Relaxed surfaces of Ba4HfScTa2O12 (R-3m)

Miller indices refer to the conventional cell with roughly a = 5.8 Å, c = 28.5 Å. A slab's termination, or an adsorbate's site, needn't be the most stable one. Unless it was free, the lattice is the bulk crystal's, which may come from another functional.

A (0001) slab (8 Ba, 2 Hf, 24 O, 2 Sc and 4 Ta atoms), relaxed in r2SCAN with the first 20 atoms held:
40
Lattice="5.8357 0 0 -2.9179 5.0539 0 0 0 33.71" pbc="T T F"
Hf 2.918 1.685 12.667
O 1.432 0.827 13.871
O 4.404 0.827 13.871
Ba 0 3.369 13.894
O 2.918 3.4 13.871
Ta 0 0 15.075
O 0 1.637 16.198
O -1.5 4.235 16.198
O 1.5 4.235 16.198
Ba 2.918 1.685 16.275
Sc 0 3.369 17.435
Ba 0 0 18.595
O 2.918 0.048 18.672
O 1.5 2.503 18.672
O 4.335 2.503 18.672
Ta 2.918 1.685 19.795
O 1.486 0.858 20.998
O 4.35 0.858 20.998
O 2.918 3.338 20.998
Ba 0 3.369 20.975
Sc 0 0 8.129
O 0 1.688 9.124
O -1.456 4.21 9.124
O 1.456 4.21 9.124
Ba 2.918 1.685 9.181
Ta 0 3.369 10.229
O -1.438 2.539 11.436
O 1.438 2.539 11.436
O 0 5.03 11.436
Ba 0 0 11.524
Hf 0 0 22.365
O 0 1.716 23.368
O -1.431 4.196 23.368
O 1.431 4.196 23.368
Ba 2.918 1.685 23.71
Ta 0 3.369 24.804
O -1.413 2.554 25.692
O 1.413 2.554 25.692
O 0 5.001 25.692
Ba 0 0 25.988

A (10-14) slab (12 Ba, 3 Hf, 36 O, 3 Sc and 6 Ta atoms), relaxed in r2SCAN with the first 20 atoms held:
60
Lattice="5.8357 0 0 0 11.6757 0 0 0 26.1967" pbc="T T F"
Sc 0 0.004 12.041
O 1.5 1.514 12.035
O 4.335 1.514 12.035
O 1.486 4.364 12.035
O 4.35 4.364 12.035
Hf 0 5.842 12.041
O 1.486 7.32 12.047
O 4.35 7.32 12.047
Ta 2.918 8.78 12.027
O 1.5 10.17 12.047
O 4.335 10.17 12.047
Ta 2.918 2.904 12.055
O 2.918 2.931 14.04
Ba 2.918 0.029 14.086
Ba 0 2.896 14.123
O 0 5.849 14.137
Ba 2.918 5.812 14.125
Ba 0 8.789 14.084
O 2.918 8.752 14.072
O 0 11.67 14.169
O 1.423 1.445 7.926
O 4.413 1.445 7.926
O 1.425 4.404 7.93
O 4.411 4.404 7.93
O 1.399 7.226 7.95
O 4.436 7.226 7.95
O 1.399 10.3 7.948
O 4.437 10.3 7.948
Hf 2.918 2.923 7.985
Ta 0 5.86 8.038
Sc 2.918 8.762 7.971
Ta 0 11.664 8.048
O 0 0.031 9.923
Ba 0 2.902 9.926
O 0 5.816 9.939
Ba 2.918 5.877 9.886
Ba 0 8.781 9.884
Ba 2.918 11.646 9.924
O 2.918 2.933 9.963
O 2.918 8.752 10.003
Ta 0 0.015 16.197
O 1.415 1.411 16.189
O 4.42 1.411 16.189
Sc 2.918 2.924 16.232
O 1.414 4.439 16.18
O 4.422 4.439 16.18
Ta 0 5.832 16.216
O 1.427 7.278 16.171
O 4.409 7.278 16.171
Hf 2.918 8.759 16.238
O 1.43 10.237 16.183
O 4.406 10.237 16.183
O 0 5.869 18.148
O 0 11.649 18.15
Ba 2.918 0.103 18.19
Ba 0 2.911 18.162
O 2.918 2.931 18.233
Ba 2.918 5.744 18.204
O 2.918 8.744 18.227
Ba 0 8.778 18.223
